Relaxed surfaces of Sc3MoO6 (R-3)

Miller indices refer to the conventional cell with roughly a = 9.0 Å, c = 10.6 Å. A slab's termination, or an adsorbate's site, needn't be the most stable one. Unless it was free, the lattice is the bulk crystal's, which may come from another functional.

A (21-31) slab (12 Mo, 72 O and 36 Sc atoms), relaxed in HSE06+D4 with the first 75 atoms held:
120
Lattice="12.427 0 0 5.6993 13.73 0 0 0 23.3259" pbc="T T F"
Mo 5.791 7.85 6.158
O 12.515 5.813 6.373
O 6.141 6.008 6.479
O 3.999 7.786 6.735
O 9.631 7.506 6.76
O 10.891 12.45 6.938
O 3.281 4.321 6.969
O 9.435 4.476 7.048
O 17.12 12.516 6.985
O 2.36 0.576 7.08
O 8.6 0.604 7.075
O 6.681 9.311 7.089
O 5.332 1.824 7.151
O 11.585 1.937 7.201
Sc 10.829 5.997 7.303
Sc 6.522 0.182 7.369
Sc 0.31 0.265 7.416
Sc 3.364 2.332 7.523
Sc 9.581 2.432 7.506
Sc 13.761 4.967 7.527
Mo 8.971 12.482 7.641
Mo 15.163 12.511 7.624
Sc 7.583 5.096 7.703
Sc 4.347 5.81 7.747
Sc 8.589 8.593 7.85
Sc 14.774 8.608 7.84
O 12.826 9.065 7.909
Sc 5.47 10.82 7.935
O 15.754 10.432 8.022
Sc 11.67 10.737 7.964
O 9.541 10.443 8.09
O 13.157 12.151 8.341
O 14.786 6.523 8.36
O 6.938 12.172 8.395
O 1.686 3.107 8.645
O 7.905 3.164 8.599
O 11.981 4.771 8.74
O 7.706 6.793 8.736
O 5.712 4.666 8.783
Mo 5.956 2.64 8.967
Mo 12.143 2.732 9.057
O 6.306 0.614 9.357
O 12.53 0.688 9.405
O 10.184 2.133 9.479
O 3.992 2.172 9.514
O 10.87 7.056 9.455
O 15.502 12.596 9.608
O 9.262 12.671 9.631
O 4.776 6.87 9.758
O 5.297 10.044 9.82
Sc 12.409 8.366 9.946
O 14.617 8.736 9.907
O 11.424 10.239 9.922
O 8.39 8.787 10.035
Sc 6.33 8.101 10.235
Sc 15.596 10.521 10.228
Sc 13.38 13.016 10.245
Sc 9.347 10.565 10.255
Sc 7.177 13.057 10.272
Mo 8.972 6.752 10.414
Mo 15.203 6.752 10.4
Sc 10.777 0.436 10.562
Sc 4.576 0.476 10.585
Sc 8.612 2.935 10.577
Sc 2.364 2.976 10.601
Sc 11.634 5.402 10.608
O 9.569 4.718 10.805
O 6.534 3.261 10.905
O 3.345 4.765 10.909
Sc 5.548 5.132 10.868
O 12.658 3.452 11.021
O 13.202 6.639 11.025
O 8.692 0.822 11.201
O 2.454 0.898 11.224
O 7.082 6.441 11.383
O 13.966 11.321 11.297
O 7.771 11.359 11.335
O 5.429 12.811 11.408
O 11.653 12.878 11.45
Mo 5.815 10.774 11.757
Mo 12.006 10.858 11.834
O 12.249 8.835 12.007
O 10.239 6.715 12.075
O 5.982 8.743 12.079
O 10.062 10.346 12.21
O 16.277 10.398 12.162
O 11.02 1.323 12.424
O 3.181 6.986 12.431
O 4.802 1.341 12.472
O 8.416 3.056 12.722
Sc 6.284 2.756 12.837
O 2.211 3.07 12.786
Sc 12.487 2.668 12.872
O 5.127 4.423 12.89
Sc 3.19 4.901 12.952
Sc 9.354 4.909 12.956
Sc 13.623 7.705 13.023
Sc 10.382 8.416 13.086
Mo 2.804 1.004 13.188
Mo 8.997 1.029 13.171
Sc 4.202 8.535 13.265
Sc 8.381 11.071 13.291
Sc 14.597 11.171 13.271
Sc 17.655 13.231 13.386
Sc 11.442 13.309 13.424
Sc 7.131 7.506 13.503
O 6.386 11.575 13.601
O 12.634 11.678 13.643
O 11.275 4.192 13.687
O 8.533 9.024 13.733
O 9.366 12.898 13.703
O 15.604 12.925 13.7
O 0.84 0.98 13.8
O 7.065 1.043 13.837
O 14.682 9.184 13.804
O 13.972 5.72 14.037
O 8.319 5.996 14.038
O 11.825 7.503 14.294
O 5.439 7.686 14.413
Mo 12.18 5.665 14.572

A (21-31) slab with OH added as an adsorbate (1 H, 12 Mo, 73 O and 36 Sc atoms, net moment 5 μB), relaxed in HSE06+D4 with the first 75 atoms held:
122
Lattice="12.427 0 0 5.6993 13.73 0 0 0 23.3259" pbc="T T F"
Mo 5.791 7.85 6.158
O 12.515 5.813 6.373
O 6.141 6.008 6.479
O 3.999 7.786 6.735
O 9.631 7.506 6.76
O 10.891 12.45 6.938
O 3.281 4.321 6.969
O 9.435 4.476 7.048
O 17.12 12.516 6.985
O 2.36 0.576 7.08
O 8.6 0.604 7.075
O 6.681 9.311 7.089
O 5.332 1.824 7.151
O 11.585 1.937 7.201
Sc 10.829 5.997 7.303
Sc 6.522 0.182 7.369
Sc 0.31 0.265 7.416
Sc 3.364 2.332 7.523
Sc 9.581 2.432 7.506
Sc 13.761 4.967 7.527
Mo 8.971 12.482 7.641
Mo 15.163 12.511 7.624
Sc 7.583 5.096 7.703
Sc 4.347 5.81 7.747
Sc 8.589 8.593 7.85
Sc 14.774 8.608 7.84
O 12.826 9.065 7.909
Sc 5.47 10.82 7.935
O 15.754 10.432 8.022
Sc 11.67 10.737 7.964
O 9.541 10.443 8.09
O 13.157 12.151 8.341
O 14.786 6.523 8.36
O 6.938 12.172 8.395
O 1.686 3.107 8.645
O 7.905 3.164 8.599
O 11.981 4.771 8.74
O 7.706 6.793 8.736
O 5.712 4.666 8.783
Mo 5.956 2.64 8.967
Mo 12.143 2.732 9.057
O 6.306 0.614 9.357
O 12.53 0.688 9.405
O 10.184 2.133 9.479
O 3.992 2.172 9.514
O 10.87 7.056 9.455
O 15.502 12.596 9.608
O 9.262 12.671 9.631
O 4.776 6.87 9.758
O 5.297 10.044 9.82
Sc 12.409 8.366 9.946
O 14.617 8.736 9.907
O 11.424 10.239 9.922
O 8.39 8.787 10.035
Sc 6.33 8.101 10.235
Sc 15.596 10.521 10.228
Sc 13.38 13.016 10.245
Sc 9.347 10.565 10.255
Sc 7.177 13.057 10.272
Mo 8.972 6.752 10.414
Mo 15.203 6.752 10.4
Sc 10.777 0.436 10.562
Sc 4.576 0.476 10.585
Sc 8.612 2.935 10.577
Sc 2.364 2.976 10.601
Sc 11.634 5.402 10.608
O 9.569 4.718 10.805
O 6.534 3.261 10.905
O 3.345 4.765 10.909
Sc 5.548 5.132 10.868
O 12.658 3.452 11.021
O 13.202 6.639 11.025
O 8.692 0.822 11.201
O 2.454 0.898 11.224
O 7.082 6.441 11.383
O 13.912 11.272 11.278
O 7.787 11.351 11.345
O 5.425 12.797 11.394
O 11.618 12.787 11.418
Mo 5.825 10.771 11.752
Mo 11.986 10.806 11.873
O 10.176 6.8 12.043
O 12.242 8.877 12.022
O 5.989 8.749 12.084
O 10.108 10.335 12.228
O 16.273 10.409 12.152
O 4.839 1.306 12.448
O 3.226 6.984 12.41
O 11.018 1.297 12.458
O 8.403 3.053 12.734
Sc 6.301 2.762 12.838
O 2.258 3.048 12.773
O 5.147 4.412 12.891
Sc 9.297 4.979 12.903
Sc 12.511 2.707 12.981
Sc 3.194 4.897 12.957
Sc 13.616 7.628 13.08
Mo 2.813 0.997 13.178
Mo 9.008 1.025 13.172
Sc 10.404 8.335 13.201
Sc 14.646 11.123 13.244
O 11.218 4.426 13.263
Sc 4.205 8.521 13.267
Sc 8.367 11.07 13.318
Sc 17.65 13.229 13.372
Sc 11.404 13.333 13.39
Sc 7.14 7.554 13.538
O 12.569 11.57 13.54
O 6.384 11.555 13.599
O 9.388 12.881 13.715
O 15.573 12.891 13.69
O 0.89 0.89 13.752
O 7.057 0.995 13.831
O 8.549 9.074 13.782
O 14.689 9.186 13.806
O 14.042 5.783 14.019
O 8.343 6.093 14.069
O 11.893 7.384 14.21
O 5.44 7.718 14.438
Mo 12.249 5.405 14.576
O 12.595 3.371 14.994
H 13.309 3.071 15.554

A (21-31) slab with H added as an adsorbate (1 H, 12 Mo, 72 O and 36 Sc atoms, net moment 1 μB), relaxed in r2SCAN with the first 75 atoms held:
121
Lattice="12.427 0 0 5.6993 13.73 0 0 0 23.3259" pbc="T T F"
Mo 5.791 7.85 6.158
O 12.515 5.813 6.373
O 6.141 6.008 6.479
O 3.999 7.786 6.735
O 9.631 7.506 6.76
O 10.891 12.45 6.938
O 3.281 4.321 6.969
O 9.435 4.476 7.048
O 17.12 12.516 6.985
O 2.36 0.576 7.08
O 8.6 0.604 7.075
O 6.681 9.311 7.089
O 5.332 1.824 7.151
O 11.585 1.937 7.201
Sc 10.829 5.997 7.303
Sc 6.522 0.182 7.369
Sc 0.31 0.265 7.416
Sc 3.364 2.332 7.523
Sc 9.581 2.432 7.506
Sc 13.761 4.967 7.527
Mo 8.971 12.482 7.641
Mo 15.163 12.511 7.624
Sc 7.583 5.096 7.703
Sc 4.347 5.81 7.747
Sc 8.589 8.593 7.85
Sc 14.774 8.608 7.84
O 12.826 9.065 7.909
Sc 5.47 10.82 7.935
O 15.754 10.432 8.022
Sc 11.67 10.737 7.964
O 9.541 10.443 8.09
O 13.157 12.151 8.341
O 14.786 6.523 8.36
O 6.938 12.172 8.395
O 1.686 3.107 8.645
O 7.905 3.164 8.599
O 11.981 4.771 8.74
O 7.706 6.793 8.736
O 5.712 4.666 8.783
Mo 5.956 2.64 8.967
Mo 12.143 2.732 9.057
O 6.306 0.614 9.357
O 12.53 0.688 9.405
O 10.184 2.133 9.479
O 3.992 2.172 9.514
O 10.87 7.056 9.455
O 15.502 12.596 9.608
O 9.262 12.671 9.631
O 4.776 6.87 9.758
O 5.297 10.044 9.82
Sc 12.409 8.366 9.946
O 14.617 8.736 9.907
O 11.424 10.239 9.922
O 8.39 8.787 10.035
Sc 6.33 8.101 10.235
Sc 15.596 10.521 10.228
Sc 13.38 13.016 10.245
Sc 9.347 10.565 10.255
Sc 7.177 13.057 10.272
Mo 8.972 6.752 10.414
Mo 15.203 6.752 10.4
Sc 10.777 0.436 10.562
Sc 4.576 0.476 10.585
Sc 8.612 2.935 10.577
Sc 2.364 2.976 10.601
Sc 11.634 5.402 10.608
O 9.569 4.718 10.805
O 6.534 3.261 10.905
O 3.345 4.765 10.909
Sc 5.548 5.132 10.868
O 12.658 3.452 11.021
O 13.202 6.639 11.025
O 8.692 0.822 11.201
O 2.454 0.898 11.224
O 7.082 6.441 11.383
O 13.968 11.317 11.32
O 7.769 11.355 11.361
O 5.423 12.774 11.422
O 11.655 12.887 11.476
Mo 5.817 10.742 11.793
Mo 11.991 10.867 11.855
O 12.198 8.836 11.991
O 10.172 6.741 12.127
O 5.926 8.678 12.144
O 10.053 10.338 12.248
O 16.267 10.349 12.183
O 11.031 1.305 12.438
O 4.808 1.346 12.49
O 3.127 6.949 12.499
O 8.447 3.056 12.74
O 2.216 3.011 12.77
Sc 12.515 2.685 12.898
Sc 6.292 2.777 12.865
O 5.149 4.444 12.929
Sc 9.437 4.88 13.013
Sc 13.531 7.668 12.959
Sc 3.151 4.838 13.081
Mo 2.797 0.98 13.205
Mo 8.999 1.018 13.19
Sc 10.452 8.394 13.179
Sc 4.072 8.545 13.246
Sc 8.388 11.063 13.325
Sc 14.571 11.17 13.316
Sc 7.234 7.446 13.418
Sc 17.652 13.227 13.414
Sc 11.433 13.327 13.464
O 6.372 11.533 13.642
O 11.387 4.241 13.667
O 12.613 11.668 13.683
O 15.596 12.906 13.743
O 0.851 0.948 13.845
O 8.53 8.957 13.761
O 9.363 12.87 13.754
O 7.075 1.051 13.887
O 14.69 9.179 13.853
O 8.228 5.905 14.04
O 11.931 7.462 14.329
Mo 12.553 5.624 14.46
O 5.457 7.685 14.544
O 14.385 5.275 14.672
H 5.302 7.222 15.37

A (21-31) slab with H added as an adsorbate (1 H, 12 Mo, 72 O and 36 Sc atoms, net moment 3 μB), relaxed in r2SCAN with the first 75 atoms held:
121
Lattice="12.427 0 0 5.6993 13.73 0 0 0 23.3259" pbc="T T F"
Mo 5.791 7.85 6.158
O 12.515 5.813 6.373
O 6.141 6.008 6.479
O 3.999 7.786 6.735
O 9.631 7.506 6.76
O 10.891 12.45 6.938
O 3.281 4.321 6.969
O 9.435 4.476 7.048
O 17.12 12.516 6.985
O 2.36 0.576 7.08
O 8.6 0.604 7.075
O 6.681 9.311 7.089
O 5.332 1.824 7.151
O 11.585 1.937 7.201
Sc 10.829 5.997 7.303
Sc 6.522 0.182 7.369
Sc 0.31 0.265 7.416
Sc 3.364 2.332 7.523
Sc 9.581 2.432 7.506
Sc 13.761 4.967 7.527
Mo 8.971 12.482 7.641
Mo 15.163 12.511 7.624
Sc 7.583 5.096 7.703
Sc 4.347 5.81 7.747
Sc 8.589 8.593 7.85
Sc 14.774 8.608 7.84
O 12.826 9.065 7.909
Sc 5.47 10.82 7.935
O 15.754 10.432 8.022
Sc 11.67 10.737 7.964
O 9.541 10.443 8.09
O 13.157 12.151 8.341
O 14.786 6.523 8.36
O 6.938 12.172 8.395
O 1.686 3.107 8.645
O 7.905 3.164 8.599
O 11.981 4.771 8.74
O 7.706 6.793 8.736
O 5.712 4.666 8.783
Mo 5.956 2.64 8.967
Mo 12.143 2.732 9.057
O 6.306 0.614 9.357
O 12.53 0.688 9.405
O 10.184 2.133 9.479
O 3.992 2.172 9.514
O 10.87 7.056 9.455
O 15.502 12.596 9.608
O 9.262 12.671 9.631
O 4.776 6.87 9.758
O 5.297 10.044 9.82
Sc 12.409 8.366 9.946
O 14.617 8.736 9.907
O 11.424 10.239 9.922
O 8.39 8.787 10.035
Sc 6.33 8.101 10.235
Sc 15.596 10.521 10.228
Sc 13.38 13.016 10.245
Sc 9.347 10.565 10.255
Sc 7.177 13.057 10.272
Mo 8.972 6.752 10.414
Mo 15.203 6.752 10.4
Sc 10.777 0.436 10.562
Sc 4.576 0.476 10.585
Sc 8.612 2.935 10.577
Sc 2.364 2.976 10.601
Sc 11.634 5.402 10.608
O 9.569 4.718 10.805
O 6.534 3.261 10.905
O 3.345 4.765 10.909
Sc 5.548 5.132 10.868
O 12.658 3.452 11.021
O 13.202 6.639 11.025
O 8.692 0.822 11.201
O 2.454 0.898 11.224
O 7.082 6.441 11.383
O 13.967 11.318 11.316
O 7.777 11.366 11.359
O 5.424 12.809 11.428
O 11.651 12.876 11.472
Mo 5.816 10.769 11.781
Mo 12.004 10.851 11.862
O 12.237 8.82 12.036
O 10.255 6.707 12.095
O 5.983 8.731 12.103
O 10.055 10.332 12.232
O 16.274 10.393 12.186
O 11.024 1.332 12.44
O 4.805 1.344 12.484
O 3.189 6.983 12.451
O 8.413 3.062 12.741
O 2.216 3.06 12.801
Sc 12.509 2.671 12.904
Sc 6.281 2.766 12.862
O 5.124 4.435 12.908
Sc 3.169 4.901 12.976
Sc 9.352 4.915 12.981
Sc 13.625 7.676 13.051
Sc 10.368 8.411 13.122
Mo 2.806 0.99 13.205
Mo 8.99 1.024 13.191
Sc 4.197 8.536 13.308
Sc 8.377 11.071 13.331
Sc 14.593 11.16 13.308
Sc 17.644 13.232 13.419
Sc 7.122 7.509 13.542
Sc 11.439 13.311 13.461
O 6.374 11.563 13.636
O 11.279 4.2 13.74
O 12.623 11.666 13.68
O 15.593 12.924 13.742
O 0.846 0.975 13.837
O 8.527 9.025 13.786
O 9.363 12.893 13.753
O 7.068 1.046 13.883
O 13.85 5.706 13.935
O 14.677 9.171 13.852
O 8.327 6.004 14.079
O 11.832 7.485 14.358
O 5.438 7.691 14.468
Mo 12.086 5.659 14.662
H 12.451 5.253 16.267

A (21-31) slab with H added as an adsorbate (1 H, 12 Mo, 72 O and 36 Sc atoms, net moment 1 μB), relaxed in r2SCAN with the first 75 atoms held:
121
Lattice="12.427 0 0 5.6993 13.73 0 0 0 23.3259" pbc="T T F"
Mo 5.791 7.85 6.158
O 12.515 5.813 6.373
O 6.141 6.008 6.479
O 3.999 7.786 6.735
O 9.631 7.506 6.76
O 10.891 12.45 6.938
O 3.281 4.321 6.969
O 9.435 4.476 7.048
O 17.12 12.516 6.985
O 2.36 0.576 7.08
O 8.6 0.604 7.075
O 6.681 9.311 7.089
O 5.332 1.824 7.151
O 11.585 1.937 7.201
Sc 10.829 5.997 7.303
Sc 6.522 0.182 7.369
Sc 0.31 0.265 7.416
Sc 3.364 2.332 7.523
Sc 9.581 2.432 7.506
Sc 13.761 4.967 7.527
Mo 8.971 12.482 7.641
Mo 15.163 12.511 7.624
Sc 7.583 5.096 7.703
Sc 4.347 5.81 7.747
Sc 8.589 8.593 7.85
Sc 14.774 8.608 7.84
O 12.826 9.065 7.909
Sc 5.47 10.82 7.935
O 15.754 10.432 8.022
Sc 11.67 10.737 7.964
O 9.541 10.443 8.09
O 13.157 12.151 8.341
O 14.786 6.523 8.36
O 6.938 12.172 8.395
O 1.686 3.107 8.645
O 7.905 3.164 8.599
O 11.981 4.771 8.74
O 7.706 6.793 8.736
O 5.712 4.666 8.783
Mo 5.956 2.64 8.967
Mo 12.143 2.732 9.057
O 6.306 0.614 9.357
O 12.53 0.688 9.405
O 10.184 2.133 9.479
O 3.992 2.172 9.514
O 10.87 7.056 9.455
O 15.502 12.596 9.608
O 9.262 12.671 9.631
O 4.776 6.87 9.758
O 5.297 10.044 9.82
Sc 12.409 8.366 9.946
O 14.617 8.736 9.907
O 11.424 10.239 9.922
O 8.39 8.787 10.035
Sc 6.33 8.101 10.235
Sc 15.596 10.521 10.228
Sc 13.38 13.016 10.245
Sc 9.347 10.565 10.255
Sc 7.177 13.057 10.272
Mo 8.972 6.752 10.414
Mo 15.203 6.752 10.4
Sc 10.777 0.436 10.562
Sc 4.576 0.476 10.585
Sc 8.612 2.935 10.577
Sc 2.364 2.976 10.601
Sc 11.634 5.402 10.608
O 9.569 4.718 10.805
O 6.534 3.261 10.905
O 3.345 4.765 10.909
Sc 5.548 5.132 10.868
O 12.658 3.452 11.021
O 13.202 6.639 11.025
O 8.692 0.822 11.201
O 2.454 0.898 11.224
O 7.082 6.441 11.383
O 13.961 11.314 11.314
O 7.772 11.364 11.36
O 5.421 12.805 11.428
O 11.656 12.885 11.477
Mo 5.808 10.774 11.783
Mo 11.99 10.862 11.855
O 12.169 8.822 11.986
O 5.962 8.73 12.093
O 10 6.762 12.234
O 16.27 10.369 12.184
O 10.045 10.349 12.253
O 11.024 1.324 12.438
O 4.801 1.338 12.486
O 3.108 6.932 12.499
O 8.446 3.084 12.747
Sc 6.264 2.753 12.848
O 2.217 3.018 12.763
Sc 12.52 2.69 12.896
O 5.154 4.42 12.933
Sc 9.447 4.847 12.957
Sc 13.536 7.697 12.97
Sc 3.158 4.859 13.085
Mo 2.793 0.987 13.205
Mo 9.002 1.01 13.192
Sc 10.424 8.445 13.21
Sc 4.129 8.51 13.302
Sc 8.378 11.087 13.338
Sc 14.582 11.148 13.313
Sc 17.646 13.241 13.421
Sc 7.091 7.593 13.453
Sc 11.436 13.315 13.47
O 11.313 4.257 13.601
O 6.37 11.563 13.635
O 12.61 11.664 13.68
O 15.587 12.924 13.746
O 0.845 0.967 13.847
O 8.522 9.015 13.828
O 14.669 9.185 13.849
O 9.365 12.886 13.766
O 7.075 1.051 13.883
O 8.156 5.847 14.195
O 11.904 7.484 14.333
Mo 12.491 5.635 14.432
O 5.471 7.701 14.432
O 14.302 5.245 14.635
H 7.733 5.468 14.971

A (21-31) slab with H added as an adsorbate (1 H, 12 Mo, 72 O and 36 Sc atoms, net moment 3 μB), relaxed in r2SCAN with the first 75 atoms held:
121
Lattice="12.427 0 0 5.6993 13.73 0 0 0 23.3259" pbc="T T F"
Mo 5.791 7.85 6.158
O 12.515 5.813 6.373
O 6.141 6.008 6.479
O 3.999 7.786 6.735
O 9.631 7.506 6.76
O 10.891 12.45 6.938
O 3.281 4.321 6.969
O 9.435 4.476 7.048
O 17.12 12.516 6.985
O 2.36 0.576 7.08
O 8.6 0.604 7.075
O 6.681 9.311 7.089
O 5.332 1.824 7.151
O 11.585 1.937 7.201
Sc 10.829 5.997 7.303
Sc 6.522 0.182 7.369
Sc 0.31 0.265 7.416
Sc 3.364 2.332 7.523
Sc 9.581 2.432 7.506
Sc 13.761 4.967 7.527
Mo 8.971 12.482 7.641
Mo 15.163 12.511 7.624
Sc 7.583 5.096 7.703
Sc 4.347 5.81 7.747
Sc 8.589 8.593 7.85
Sc 14.774 8.608 7.84
O 12.826 9.065 7.909
Sc 5.47 10.82 7.935
O 15.754 10.432 8.022
Sc 11.67 10.737 7.964
O 9.541 10.443 8.09
O 13.157 12.151 8.341
O 14.786 6.523 8.36
O 6.938 12.172 8.395
O 1.686 3.107 8.645
O 7.905 3.164 8.599
O 11.981 4.771 8.74
O 7.706 6.793 8.736
O 5.712 4.666 8.783
Mo 5.956 2.64 8.967
Mo 12.143 2.732 9.057
O 6.306 0.614 9.357
O 12.53 0.688 9.405
O 10.184 2.133 9.479
O 3.992 2.172 9.514
O 10.87 7.056 9.455
O 15.502 12.596 9.608
O 9.262 12.671 9.631
O 4.776 6.87 9.758
O 5.297 10.044 9.82
Sc 12.409 8.366 9.946
O 14.617 8.736 9.907
O 11.424 10.239 9.922
O 8.39 8.787 10.035
Sc 6.33 8.101 10.235
Sc 15.596 10.521 10.228
Sc 13.38 13.016 10.245
Sc 9.347 10.565 10.255
Sc 7.177 13.057 10.272
Mo 8.972 6.752 10.414
Mo 15.203 6.752 10.4
Sc 10.777 0.436 10.562
Sc 4.576 0.476 10.585
Sc 8.612 2.935 10.577
Sc 2.364 2.976 10.601
Sc 11.634 5.402 10.608
O 9.569 4.718 10.805
O 6.534 3.261 10.905
O 3.345 4.765 10.909
Sc 5.548 5.132 10.868
O 12.658 3.452 11.021
O 13.202 6.639 11.025
O 8.692 0.822 11.201
O 2.454 0.898 11.224
O 7.082 6.441 11.383
O 13.964 11.322 11.321
O 7.765 11.343 11.352
O 5.411 12.798 11.428
O 11.655 12.907 11.501
Mo 5.805 10.761 11.78
Mo 11.999 10.867 11.864
O 12.236 8.831 12.037
O 10.205 6.735 12.105
O 5.972 8.726 12.102
O 10.055 10.348 12.245
O 16.266 10.388 12.188
O 3.18 6.978 12.448
O 11.057 1.32 12.459
O 4.765 1.403 12.495
O 8.423 3.055 12.739
O 2.262 3.061 12.804
Sc 12.544 2.658 12.885
Sc 6.29 2.789 12.88
O 5.159 4.471 12.899
Sc 3.214 4.897 12.994
Sc 9.355 4.905 12.981
Sc 13.622 7.673 13.028
Sc 10.372 8.42 13.135
Mo 9.007 1.02 13.187
Sc 4.191 8.529 13.309
Sc 8.355 11.045 13.309
Sc 14.59 11.158 13.309
Mo 2.904 1.053 13.36
Sc 17.66 13.23 13.406
Sc 7.115 7.48 13.528
Sc 11.445 13.329 13.491
O 6.368 11.56 13.637
O 12.612 11.68 13.69
O 9.317 12.943 13.667
O 15.61 12.92 13.736
O 0.958 0.955 13.782
O 11.285 4.136 13.767
O 8.513 9.014 13.773
O 14.663 9.17 13.842
O 7.077 1.046 13.852
O 13.974 5.713 14.088
O 8.292 5.958 14.07
O 11.814 7.489 14.392
Mo 12.157 5.661 14.48
O 5.43 7.668 14.456
H 3.584 1.62 14.855

A (21-31) slab (12 Mo, 72 O and 36 Sc atoms, net moment 2 μB), relaxed in r2SCAN with the first 75 atoms held:
120
Lattice="12.427 0 0 5.6993 13.73 0 0 0 23.3259" pbc="T T F"
Mo 5.791 7.85 6.158
O 12.515 5.813 6.373
O 6.141 6.008 6.479
O 3.999 7.786 6.735
O 9.631 7.506 6.76
O 10.891 12.45 6.938
O 3.281 4.321 6.969
O 9.435 4.476 7.048
O 17.12 12.516 6.985
O 2.36 0.576 7.08
O 8.6 0.604 7.075
O 6.681 9.311 7.089
O 5.332 1.824 7.151
O 11.585 1.937 7.201
Sc 10.829 5.997 7.303
Sc 6.522 0.182 7.369
Sc 0.31 0.265 7.416
Sc 3.364 2.332 7.523
Sc 9.581 2.432 7.506
Sc 13.761 4.967 7.527
Mo 8.971 12.482 7.641
Mo 15.163 12.511 7.624
Sc 7.583 5.096 7.703
Sc 4.347 5.81 7.747
Sc 8.589 8.593 7.85
Sc 14.774 8.608 7.84
O 12.826 9.065 7.909
Sc 5.47 10.82 7.935
O 15.754 10.432 8.022
Sc 11.67 10.737 7.964
O 9.541 10.443 8.09
O 13.157 12.151 8.341
O 14.786 6.523 8.36
O 6.938 12.172 8.395
O 1.686 3.107 8.645
O 7.905 3.164 8.599
O 11.981 4.771 8.74
O 7.706 6.793 8.736
O 5.712 4.666 8.783
Mo 5.956 2.64 8.967
Mo 12.143 2.732 9.057
O 6.306 0.614 9.357
O 12.53 0.688 9.405
O 10.184 2.133 9.479
O 3.992 2.172 9.514
O 10.87 7.056 9.455
O 15.502 12.596 9.608
O 9.262 12.671 9.631
O 4.776 6.87 9.758
O 5.297 10.044 9.82
Sc 12.409 8.366 9.946
O 14.617 8.736 9.907
O 11.424 10.239 9.922
O 8.39 8.787 10.035
Sc 6.33 8.101 10.235
Sc 15.596 10.521 10.228
Sc 13.38 13.016 10.245
Sc 9.347 10.565 10.255
Sc 7.177 13.057 10.272
Mo 8.972 6.752 10.414
Mo 15.203 6.752 10.4
Sc 10.777 0.436 10.562
Sc 4.576 0.476 10.585
Sc 8.612 2.935 10.577
Sc 2.364 2.976 10.601
Sc 11.634 5.402 10.608
O 9.569 4.718 10.805
O 6.534 3.261 10.905
O 3.345 4.765 10.909
Sc 5.548 5.132 10.868
O 12.658 3.452 11.021
O 13.202 6.639 11.025
O 8.692 0.822 11.201
O 2.454 0.898 11.224
O 7.082 6.441 11.383
O 13.965 11.317 11.315
O 7.775 11.365 11.359
O 5.423 12.807 11.428
O 11.65 12.876 11.472
Mo 5.815 10.766 11.78
Mo 12.002 10.851 11.861
O 12.235 8.818 12.038
O 10.192 6.739 12.111
O 5.978 8.728 12.103
O 10.053 10.337 12.237
O 16.273 10.391 12.187
O 11.019 1.322 12.44
O 3.18 6.974 12.448
O 4.805 1.345 12.485
O 8.412 3.054 12.738
O 2.211 3.067 12.804
Sc 12.497 2.654 12.902
Sc 6.286 2.762 12.863
O 5.132 4.435 12.909
Sc 3.191 4.893 12.981
Sc 9.334 4.911 12.983
Sc 13.622 7.672 13.032
Sc 10.369 8.425 13.14
Mo 2.805 0.991 13.206
Mo 8.987 1.016 13.191
Sc 4.192 8.531 13.305
Sc 8.373 11.069 13.333
Sc 14.588 11.156 13.307
Sc 17.64 13.223 13.419
Sc 7.119 7.502 13.541
Sc 11.436 13.309 13.462
O 6.37 11.558 13.638
O 12.619 11.664 13.681
O 15.589 12.918 13.745
O 0.844 0.967 13.831
O 11.258 4.149 13.781
O 8.522 9.025 13.796
O 14.668 9.165 13.841
O 9.359 12.896 13.754
O 7.066 1.042 13.884
O 13.969 5.714 14.098
O 8.277 5.964 14.077
O 11.815 7.492 14.4
Mo 12.149 5.665 14.481
O 5.432 7.685 14.463
